Relaxed structures from a DFT study of ClF adsorbed on α-cristobalite SiO2(101) with 4.9 single silanols per nm²

They can include metastable forms and reference structures, such as a clean host or a free molecule. Learned potentials proposed many of the starting structures, and made any amorphous part.

A slab (ClFH16O64Si32), relaxed in r2SCAN+rVV10 with the first 40 atoms held:
114
Lattice="12.8567 0 0 -2.0524 12.6918 0 0 0 25" pbc="T T F"
H 7.08 2.814 5
H 3.353 5.987 5
H -0.375 9.16 5
H 8.755 12.333 5
H 1.73 0.184 5.474
H 10.859 3.357 5.474
H 7.132 6.53 5.474
H 3.405 9.703 5.474
O 5.86 1.102 6.332
O 2.133 4.275 6.332
O 11.262 7.448 6.332
O 7.535 10.621 6.332
Si 6.589 2.542 6.355
Si 2.862 5.715 6.355
Si -0.866 8.888 6.355
Si 8.264 12.061 6.355
Si 2.254 0.294 6.843
O 9.267 0.518 6.773
Si 11.383 3.467 6.843
O 5.539 3.691 6.773
Si 7.656 6.64 6.843
O 1.812 6.864 6.773
Si 3.929 9.813 6.843
O 10.941 10.037 6.773
O 0 2.816 6.898
O 9.129 5.989 6.898
O 5.402 9.162 6.898
O 1.675 12.335 6.898
Si 5.232 0.017 7.345
O 2.383 1.84 7.29
Si 1.505 3.19 7.345
O 11.512 5.013 7.29
Si 10.634 6.363 7.345
O 7.785 8.186 7.29
Si 6.907 9.536 7.345
O 4.058 11.358 7.29
O 7.806 2.577 7.414
O 4.078 5.75 7.414
O 0.351 8.923 7.414
O 9.48 12.096 7.414
Si 9.109 1.721 7.849
Si 5.378 4.89 7.849
O 10.408 2.679 7.861
O 6.677 5.851 7.863
Si 1.651 8.064 7.853
O 2.953 9.02 7.865
Si 10.776 11.237 7.852
O -0.774 12.188 7.865
O 5.255 0.634 8.836
O 1.53 3.838 8.821
O 10.664 7.023 8.815
O 6.891 10.178 8.826
O 8.943 1.151 9.348
O 5.196 4.297 9.341
O 1.473 7.475 9.348
O 10.542 10.667 9.346
O 0.108 2.165 10.248
O 9.165 5.391 10.209
Si 9.976 6.791 10.249
Si 4.597 0.433 10.294
Si 0.868 3.594 10.267
O 5.437 8.593 10.332
Si 6.247 10.001 10.291
O 1.708 11.738 10.306
O 3.604 1.673 10.595
O -0.161 4.795 10.597
O 8.971 8.007 10.579
O 5.256 11.222 10.639
Si 9.426 1.411 10.873
Si 5.68 4.532 10.868
Si 1.919 7.703 10.889
Si 11.047 10.859 10.873
O -0.345 10.212 11.044
O 10.884 0.781 11.143
O 7.149 3.93 11.132
O 9.564 2.987 11.2
O 5.797 6.115 11.178
O 3.394 7.098 11.17
O 2.027 9.273 11.239
O -1.666 12.421 11.257
O 5.746 0.449 11.428
Si 12.438 1.124 11.384
O 2.03 3.638 11.393
Si 8.694 4.335 11.351
O 11.132 6.783 11.382
Si 4.943 7.461 11.369
O 7.434 10.004 11.383
Si 1.178 10.64 11.37
Si 3.358 2.784 11.748
Si -0.405 5.919 11.74
Si 8.729 9.111 11.741
O 8.347 0.7 11.829
O 4.622 3.791 11.84
O 0.864 6.919 11.833
Si 5.063 12.351 11.802
O 10.016 10.084 11.853
O -0.176 1.798 12.846
O 8.92 5.019 12.813
O 1.372 11.318 12.832
O 5.184 7.996 12.914
O 8.325 8.363 13.132
H 0.73 1.753 13.183
O 3.009 2.066 13.167
H 9.821 4.968 13.162
O -0.766 5.205 13.158
H 6.088 8.208 13.201
H 8.702 7.493 13.302
O 5.006 11.714 13.28
H 3.495 1.268 13.398
H -0.355 4.357 13.354
H 4.415 10.976 13.465
H 1.441 10.746 13.608
Cl 3.511 8.907 14.111
F 2.198 9.609 14.93

A slab (ClFH16O64Si32), relaxed in r2SCAN+rVV10 with the first 40 atoms held:
114
Lattice="12.8567 0 0 -2.0524 12.6918 0 0 0 25" pbc="T T F"
H 7.08 2.814 5
H 3.353 5.987 5
H -0.375 9.16 5
H 8.755 12.333 5
H 1.73 0.184 5.474
H 10.859 3.357 5.474
H 7.132 6.53 5.474
H 3.405 9.703 5.474
O 5.86 1.102 6.332
O 2.133 4.275 6.332
O 11.262 7.448 6.332
O 7.535 10.621 6.332
Si 6.589 2.542 6.355
Si 2.862 5.715 6.355
Si -0.866 8.888 6.355
Si 8.264 12.061 6.355
Si 2.254 0.294 6.843
O 9.267 0.518 6.773
Si 11.383 3.467 6.843
O 5.539 3.691 6.773
Si 7.656 6.64 6.843
O 1.812 6.864 6.773
Si 3.929 9.813 6.843
O 10.941 10.037 6.773
O 0 2.816 6.898
O 9.129 5.989 6.898
O 5.402 9.162 6.898
O 1.675 12.335 6.898
Si 5.232 0.017 7.345
O 2.383 1.84 7.29
Si 1.505 3.19 7.345
O 11.512 5.013 7.29
Si 10.634 6.363 7.345
O 7.785 8.186 7.29
Si 6.907 9.536 7.345
O 4.058 11.358 7.29
O 7.806 2.577 7.414
O 4.078 5.75 7.414
O 0.351 8.923 7.414
O 9.48 12.096 7.414
Si 10.782 11.239 7.849
Si 9.106 1.718 7.855
O 10.408 2.675 7.863
Si 5.376 4.891 7.854
O 6.679 5.847 7.864
Si 1.648 8.064 7.851
O 2.954 9.016 7.865
O -0.773 12.194 7.864
O 5.269 0.648 8.829
O 1.543 3.838 8.818
O 10.637 7.006 8.828
O 6.915 10.17 8.826
O 1.422 7.497 9.346
O 10.601 10.665 9.349
O 8.928 1.145 9.357
O 5.179 4.317 9.351
O 0.112 2.144 10.211
O 1.818 11.628 10.239
Si 4.624 0.37 10.277
Si 0.886 3.566 10.26
O 9.239 5.314 10.256
Si 10.015 6.732 10.289
O 5.492 8.499 10.284
Si 6.279 9.913 10.281
O 3.587 1.556 10.629
O -0.141 4.756 10.612
O 8.987 7.918 10.688
O 5.265 11.112 10.652
Si 9.431 1.346 10.885
Si 5.674 4.495 10.884
Si 1.949 7.651 10.868
Si -1.737 10.875 10.869
O 3.42 7.012 11.009
O 10.905 0.733 11.106
O 7.152 3.88 11.079
O -0.273 10.241 11.086
O 9.538 2.906 11.279
O 5.789 6.053 11.296
O 2.095 9.208 11.294
O -1.615 12.435 11.257
O 5.784 0.388 11.404
Si 12.45 1.116 11.358
O 2.053 3.575 11.379
Si 8.685 4.274 11.378
O 11.198 6.759 11.386
Si 4.94 7.421 11.371
O 7.476 9.93 11.366
Si 1.272 10.596 11.37
O 8.396 0.554 11.847
Si 3.361 2.702 11.754
O 4.642 3.684 11.832
Si -0.357 5.879 11.762
O 0.925 6.863 11.84
Si 8.809 9.116 11.755
O 10.074 10.102 11.83
Si 5.071 12.255 11.787
O -0.195 1.815 12.815
O 8.817 4.953 12.847
O 1.458 11.288 12.834
O 5.147 7.997 12.872
H 4.967 8.922 13.068
H 0.702 1.765 13.174
O 2.991 2.007 13.18
H 9.705 5.027 13.217
O -0.706 5.165 13.179
H 2.327 11.197 13.243
O 4.777 11.537 13.215
H -0.386 4.267 13.319
O 8.639 8.5 13.279
H 3.381 1.147 13.369
H 8.082 7.716 13.371
H 5.404 11.612 13.949
Cl 7.522 10.081 14.513
F 6.616 11.287 15.31

A slab (ClFH16O64Si32), relaxed in r2SCAN+rVV10 with the first 40 atoms held:
114
Lattice="12.8567 0 0 -2.0524 12.6918 0 0 0 25" pbc="T T F"
H 7.08 2.814 5
H 3.353 5.987 5
H -0.375 9.16 5
H 8.755 12.333 5
H 1.73 0.184 5.474
H 10.859 3.357 5.474
H 7.132 6.53 5.474
H 3.405 9.703 5.474
O 5.86 1.102 6.332
O 2.133 4.275 6.332
O 11.262 7.448 6.332
O 7.535 10.621 6.332
Si 6.589 2.542 6.355
Si 2.862 5.715 6.355
Si -0.866 8.888 6.355
Si 8.264 12.061 6.355
Si 2.254 0.294 6.843
O 9.267 0.518 6.773
Si 11.383 3.467 6.843
O 5.539 3.691 6.773
Si 7.656 6.64 6.843
O 1.812 6.864 6.773
Si 3.929 9.813 6.843
O 10.941 10.037 6.773
O 0 2.816 6.898
O 9.129 5.989 6.898
O 5.402 9.162 6.898
O 1.675 12.335 6.898
Si 5.232 0.017 7.345
O 2.383 1.84 7.29
Si 1.505 3.19 7.345
O 11.512 5.013 7.29
Si 10.634 6.363 7.345
O 7.785 8.186 7.29
Si 6.907 9.536 7.345
O 4.058 11.358 7.29
O 7.806 2.577 7.414
O 4.078 5.75 7.414
O 0.351 8.923 7.414
O 9.48 12.096 7.414
Si 1.645 8.062 7.85
Si 10.783 11.239 7.85
Si 9.106 1.72 7.856
O 10.409 2.674 7.863
Si 5.377 4.892 7.854
O 6.68 5.848 7.864
O 2.954 9.013 7.866
O -0.774 12.195 7.864
O 5.262 0.662 8.82
O 1.542 3.837 8.82
O 10.673 7.01 8.82
O 6.897 10.15 8.843
O 1.393 7.479 9.332
O 8.928 1.164 9.366
O 5.188 4.319 9.353
O 10.607 10.665 9.351
O 0.123 2.136 10.217
O 9.24 5.306 10.204
O 1.834 11.634 10.241
Si 4.624 0.384 10.27
Si 0.888 3.563 10.262
Si 10.024 6.721 10.26
O 5.508 8.493 10.348
Si 6.285 9.909 10.318
O 3.576 1.562 10.624
O -0.149 4.747 10.614
O 8.992 7.912 10.622
O 5.297 11.118 10.72
Si 1.934 7.638 10.849
Si 9.43 1.363 10.896
Si 5.674 4.505 10.888
Si -1.727 10.868 10.872
O 3.397 6.974 10.955
O 10.904 0.75 11.114
O 7.158 3.905 11.097
O -0.257 10.254 11.093
O 2.095 9.194 11.249
O 9.541 2.925 11.3
O 5.783 6.062 11.302
O -1.63 12.426 11.271
O 5.798 0.435 11.377
Si 12.452 1.116 11.366
O 2.052 3.582 11.384
Si 8.695 4.297 11.358
O 11.178 6.744 11.387
Si 4.888 7.409 11.39
O 7.499 9.912 11.395
Si 1.296 10.59 11.367
Si 8.832 9.075 11.724
Si 3.361 2.707 11.753
O 4.646 3.684 11.83
Si -0.367 5.873 11.76
O 0.91 6.861 11.834
O 10.091 10.066 11.823
Si 5.059 12.294 11.816
O 8.4 0.577 11.863
O -0.186 1.814 12.822
O 8.876 5.048 12.799
O 1.508 11.258 12.835
O 4.818 7.998 12.89
H 0.713 1.763 13.176
O 2.993 2.015 13.18
H 9.765 5.009 13.179
O -0.728 5.163 13.177
H 8.535 7.389 13.223
O 8.655 8.35 13.202
H 2.394 11.182 13.215
H -0.372 4.283 13.339
H 5.592 8.364 13.333
O 4.659 11.709 13.271
H 3.422 1.181 13.399
H 5.29 11.363 13.912
Cl 7.227 9.496 14.527
F 6.115 10.435 15.4

A slab (ClFH16O64Si32), relaxed in r2SCAN+rVV10 with the first 40 atoms held:
114
Lattice="12.8567 0 0 -2.0524 12.6918 0 0 0 25" pbc="T T F"
H 7.08 2.814 5
H 3.353 5.987 5
H -0.375 9.16 5
H 8.755 12.333 5
H 1.73 0.184 5.474
H 10.859 3.357 5.474
H 7.132 6.53 5.474
H 3.405 9.703 5.474
O 5.86 1.102 6.332
O 2.133 4.275 6.332
O 11.262 7.448 6.332
O 7.535 10.621 6.332
Si 6.589 2.542 6.355
Si 2.862 5.715 6.355
Si -0.866 8.888 6.355
Si 8.264 12.061 6.355
Si 2.254 0.294 6.843
O 9.267 0.518 6.773
Si 11.383 3.467 6.843
O 5.539 3.691 6.773
Si 7.656 6.64 6.843
O 1.812 6.864 6.773
Si 3.929 9.813 6.843
O 10.941 10.037 6.773
O 0 2.816 6.898
O 9.129 5.989 6.898
O 5.402 9.162 6.898
O 1.675 12.335 6.898
Si 5.232 0.017 7.345
O 2.383 1.84 7.29
Si 1.505 3.19 7.345
O 11.512 5.013 7.29
Si 10.634 6.363 7.345
O 7.785 8.186 7.29
Si 6.907 9.536 7.345
O 4.058 11.358 7.29
O 7.806 2.577 7.414
O 4.078 5.75 7.414
O 0.351 8.923 7.414
O 9.48 12.096 7.414
Si 9.108 1.72 7.849
Si 10.774 11.236 7.849
O 10.408 2.676 7.864
Si 5.378 4.893 7.856
O 6.681 5.847 7.863
Si 1.649 8.065 7.854
O 2.953 9.02 7.863
O -0.774 12.186 7.866
O 5.223 0.631 8.843
O 1.535 3.834 8.819
O 10.671 7.01 8.819
O 6.946 10.182 8.82
O 10.521 10.653 9.331
O 8.933 1.146 9.35
O 5.2 4.337 9.364
O 1.46 7.493 9.352
O 0.155 2.115 10.236
O 9.25 5.309 10.213
O 5.51 8.48 10.203
Si 4.608 0.389 10.315
Si 0.894 3.556 10.268
Si 10.016 6.736 10.26
Si 6.295 9.894 10.258
O 1.778 11.665 10.341
O -0.153 4.735 10.618
O 8.979 7.92 10.61
O 5.264 11.087 10.617
O 3.619 1.599 10.714
Si 11.061 10.811 10.848
Si 9.452 1.35 10.871
Si 5.7 4.536 10.894
Si 1.944 7.679 10.888
O -0.333 10.147 10.953
O 10.922 0.736 11.095
O 7.175 3.923 11.113
O 3.428 7.08 11.097
O -1.635 12.367 11.248
O 9.55 2.908 11.269
O 5.811 6.098 11.297
O 2.051 9.236 11.302
O 5.819 0.391 11.395
Si 12.476 1.072 11.364
O 2.066 3.604 11.375
Si 8.723 4.29 11.363
O 11.179 6.752 11.382
Si 4.966 7.471 11.356
O 7.448 9.916 11.386
Si 1.158 10.583 11.386
Si -0.368 5.877 11.749
Si 5.102 12.247 11.723
O 8.411 0.549 11.821
Si 3.382 2.772 11.811
O 0.916 6.856 11.827
Si 8.76 9.045 11.756
O 10.036 10.034 11.831
O 4.67 3.749 11.859
O -0.164 1.744 12.83
O 8.943 4.991 12.818
O 5.152 8.222 12.797
O 1.088 11.179 12.883
H 0.721 1.665 13.21
H 9.843 4.939 13.171
O -0.735 5.18 13.174
H 6.042 8.18 13.175
O 8.4 8.331 13.173
H 4.811 10.558 13.22
O 4.924 11.52 13.198
O 2.984 2.182 13.265
H 8.753 7.447 13.329
H 1.861 11.55 13.324
H -0.312 4.34 13.384
H 3.618 1.838 13.904
Cl 3.496 12.669 14.534
F 4.436 0.912 15.408
